Relaxed structures: P-3m1 MgBr2(0001) on R-3c TeO3(0001)

7 cells of MgBr2(0001) on 4 of TeO3(0001), with [41-50] along [11-20]; the film is strained by −3.5% and −3.5% in the plane and +2.8% along its normal. The learned potential PET-MAD placed the film on the substrate, for up to three pairs of terminations. DFT then relaxed up to 6 Å on each side of the interface, with the rest of the substrate held and the rest of the film rigid, and the same atoms of each slab alone.

The interface (42 Br, 21 Mg, 108 O and 36 Te atoms), relaxed in r2SCAN+rVV10:
207
Lattice="-4.883 8.4577 0 -4.883 -8.4577 0 0 0 53.76" pbc="T T F"
O -5.442 -2.263 7.368
O -3 1.966 7.368
O -4.532 -7.328 7.739
O -2.09 -3.1 7.739
O -3.167 -3.913 7.936
O -0.726 0.316 7.936
Te -4.752 -2.859 8.918
Te -7.468 1.417 8.902
Te -2.31 1.37 8.918
Te -5.026 5.646 8.902
O -5.571 -4.357 9.773
O -8.053 -0.121 9.848
O -3.13 -0.128 9.773
O -5.611 4.107 9.848
O -5.755 1.49 9.927
O -3.314 5.719 9.927
O -3.31 -5.697 10.033
O -5.717 -1.55 9.989
O -0.869 -1.468 10.033
O -3.275 2.679 9.989
O -5.696 -6.952 10.102
O -3.254 -2.723 10.102
Te -7.309 -1.466 11.082
Te -4.868 2.763 11.082
Te -4.872 -5.608 11.177
Te -2.43 -1.379 11.177
O -4.137 -7.037 12.215
O -6.47 -5.543 12.196
O -4.028 -4.254 12.199
O -6.589 -2.865 12.175
O -1.696 -2.809 12.215
O -8.908 -1.317 12.168
O -4.029 -1.314 12.196
O -6.467 -0.102 12.162
O -1.586 -0.026 12.199
O -4.148 1.364 12.175
O -6.467 2.912 12.168
O -4.025 4.127 12.162
Te -9.749 0 13.319
Te -4.9 -0.001 13.317
Te -7.307 4.229 13.319
Te -2.459 4.228 13.317
O -5.761 -4.119 14.404
O -3.319 -2.929 14.404
O -5.57 -1.41 14.404
O -8.202 0.11 14.404
O -3.319 0.11 14.404
O -5.761 1.299 14.404
O -0.877 1.299 14.404
O -8.011 2.819 14.404
O -3.128 2.819 14.404
O -5.761 4.339 14.404
O -3.319 5.528 14.404
O -5.57 7.048 14.404
Te -4.883 -2.819 15.491
Te -7.325 1.41 15.491
Te -2.442 1.41 15.491
Te -4.883 5.639 15.491
O -4.006 -6.938 16.578
O -4.197 -4.229 16.578
O -6.447 -2.709 16.578
O -1.564 -2.709 16.578
O -4.005 -1.52 16.578
O -6.638 0 16.578
O -1.755 0 16.578
O -4.005 1.52 16.578
O -6.447 2.709 16.578
O -1.564 2.709 16.578
O -4.197 4.229 16.578
O -4.006 6.938 16.578
Te -4.883 -5.638 17.664
Te -7.325 -1.41 17.664
Te -2.442 -1.41 17.664
Te -4.883 2.819 17.664
O -5.57 -7.048 18.751
O -3.319 -5.528 18.751
O -5.761 -4.339 18.751
O -8.011 -2.819 18.751
O -3.128 -2.819 18.751
O -5.761 -1.299 18.751
O -0.878 -1.299 18.751
O -8.202 -0.11 18.751
O -3.319 -0.11 18.751
O -5.57 1.41 18.751
O -3.319 2.93 18.751
O -5.761 4.119 18.751
Te -2.442 -4.229 19.838
Te -4.883 0 19.838
Te 0 0 19.838
Te -2.442 4.229 19.838
O -4.005 -4.119 20.924
O -6.447 -2.929 20.924
O -4.197 -1.41 20.924
O -6.447 0.11 20.924
O -1.564 0.11 20.924
O -8.889 1.299 20.924
O -4.005 1.299 20.924
O -6.638 2.819 20.924
O -1.755 2.819 20.924
O -4.005 4.339 20.924
O -6.447 5.528 20.924
O -4.197 7.048 20.924
Te -4.875 -2.817 21.999
Te -7.332 1.407 22.046
Te -2.434 1.409 21.999
Te -4.889 5.635 22.048
O -5.602 -4.208 23.063
O -3.306 -2.764 23.112
O -8.191 -2.726 23.136
O -5.724 -1.487 23.083
O -3.157 0.016 23.068
O -5.755 1.5 23.133
O -0.86 1.46 23.104
O -3.294 2.736 23.07
O -3.362 -5.741 23.156
O -0.919 -1.514 23.161
O -7.996 -0.01 23.17
O -5.553 4.218 23.169
Te -4.993 -5.608 24.189
Te -7.24 -1.458 24.229
Te -2.547 -1.38 24.199
Te -4.802 2.764 24.228
O -6.52 -5.503 25.206
O -8.926 -1.395 25.25
O -6.495 2.835 25.242
O -6.558 -2.882 25.282
O -4.047 -1.278 25.261
O -4.126 1.324 25.264
O -4.162 -6.93 25.433
O -4.107 -4.315 25.41
O -1.719 -2.714 25.432
O -1.653 -0.088 25.421
O -6.579 -0.182 25.48
O -4.128 4.029 25.478
Te -9.729 -0.026 26.211
Te -7.302 4.197 26.211
Te -4.987 0.12 26.602
Te -2.525 4.34 26.586
O -5.743 1.457 27.521
O -3.359 5.616 27.524
O -6.702 -5.291 27.739
O -4.448 -1.113 27.783
O -9.724 -0.036 27.974
O -7.313 4.221 27.973
Br -4.453 -6.436 30.466
Br -7.241 -4.02 30.548
Br -3.756 -2.835 30.48
Br -6.562 -0.42 30.466
Br -3.052 0.811 30.452
Br -5.828 3.211 30.49
Br -5.151 6.818 30.49
Mg -5.145 -4.437 32.045
Mg -4.454 -0.808 31.986
Mg -0.965 0.395 32
Mg -7.239 1.595 32
Mg -3.742 2.808 32.043
Mg -6.544 5.214 32.034
Mg -7.932 -2.017 32.051
Br -3.049 -4.856 33.58
Br -5.826 -2.412 33.591
Br -2.361 -1.213 33.558
Br -8.639 -0.001 33.572
Br -5.146 1.189 33.565
Br -1.65 2.392 33.588
Br -4.453 4.824 33.601
Br -4.446 -6.453 36.879
Br -7.236 -4.036 36.879
Br -3.748 -2.828 36.879
Br -6.538 -0.412 36.879
Br -3.051 0.797 36.879
Br -5.841 3.213 36.879
Br -5.143 6.838 36.879
Mg -5.144 -4.439 38.423
Mg -7.934 -2.022 38.423
Mg -4.446 -0.814 38.423
Mg -0.959 0.394 38.423
Mg -7.237 1.603 38.423
Mg -3.749 2.811 38.423
Mg -6.539 5.227 38.423
Br -3.051 -4.842 39.967
Br -5.841 -2.426 39.967
Br -2.353 -1.217 39.967
Br -8.632 -0.009 39.967
Br -5.144 1.199 39.967
Br -1.656 2.407 39.967
Br -4.446 4.824 39.967
Br -4.444 -6.456 43.276
Br -7.235 -4.039 43.276
Br -3.747 -2.831 43.276
Br -6.537 -0.414 43.276
Br -3.049 0.794 43.276
Br -5.84 3.21 43.276
Br -5.142 6.835 43.276
Mg -5.144 -4.444 44.819
Mg -7.934 -2.027 44.819
Mg -4.446 -0.819 44.819
Mg -0.958 0.389 44.819
Mg -7.237 1.598 44.819
Mg -3.749 2.806 44.819
Mg -6.539 5.222 44.819
Br -3.05 -4.845 46.372
Br -5.841 -2.428 46.372
Br -2.353 -1.22 46.372
Br -8.631 -0.012 46.372
Br -5.143 1.197 46.372
Br -1.655 2.405 46.372
Br -4.446 4.821 46.372

The strained slab of P-3m1 MgBr2(0001) alone (42 Br and 21 Mg atoms), relaxed in r2SCAN+rVV10:
63
Lattice="-4.883 8.4577 0 -4.883 -8.4577 0 0 0 30.24" pbc="T T F"
Br -4.436 -6.452 7.179
Br -7.226 -4.036 7.18
Br -3.739 -2.827 7.179
Br -6.528 -0.411 7.179
Br -3.042 0.798 7.179
Br -5.83 3.214 7.179
Br -5.134 6.84 7.178
Mg -5.134 -4.436 8.733
Mg -7.925 -2.02 8.73
Mg -4.436 -0.811 8.729
Mg -0.949 0.397 8.73
Mg -7.228 1.605 8.728
Mg -3.741 2.813 8.73
Mg -6.53 5.231 8.728
Br -3.041 -4.841 10.271
Br -5.831 -2.423 10.274
Br -2.343 -1.217 10.273
Br -8.621 -0.009 10.272
Br -5.133 1.201 10.273
Br -1.646 2.408 10.273
Br -4.437 4.826 10.272
Br -4.434 -6.453 13.569
Br -7.225 -4.036 13.569
Br -3.737 -2.828 13.569
Br -6.527 -0.412 13.569
Br -3.039 0.797 13.569
Br -5.83 3.213 13.569
Br -5.132 6.838 13.569
Mg -5.133 -4.438 15.113
Mg -7.923 -2.022 15.113
Mg -4.435 -0.814 15.113
Mg -0.947 0.394 15.113
Mg -7.225 1.603 15.113
Mg -3.738 2.811 15.113
Mg -6.528 5.227 15.113
Br -3.04 -4.842 16.657
Br -5.83 -2.425 16.657
Br -2.342 -1.217 16.657
Br -8.62 -0.009 16.657
Br -5.132 1.199 16.657
Br -1.645 2.408 16.657
Br -4.435 4.824 16.657
Br -4.433 -6.455 19.966
Br -7.224 -4.039 19.966
Br -3.736 -2.831 19.966
Br -6.526 -0.414 19.966
Br -3.038 0.794 19.966
Br -5.828 3.21 19.966
Br -5.131 6.835 19.966
Mg -5.133 -4.443 21.509
Mg -7.923 -2.027 21.509
Mg -4.435 -0.819 21.509
Mg -0.947 0.39 21.509
Mg -7.225 1.598 21.509
Mg -3.737 2.806 21.509
Mg -6.528 5.223 21.509
Br -3.039 -4.844 23.062
Br -5.83 -2.428 23.062
Br -2.342 -1.22 23.062
Br -8.62 -0.011 23.062
Br -5.132 1.197 23.062
Br -1.644 2.405 23.062
Br -4.434 4.822 23.062
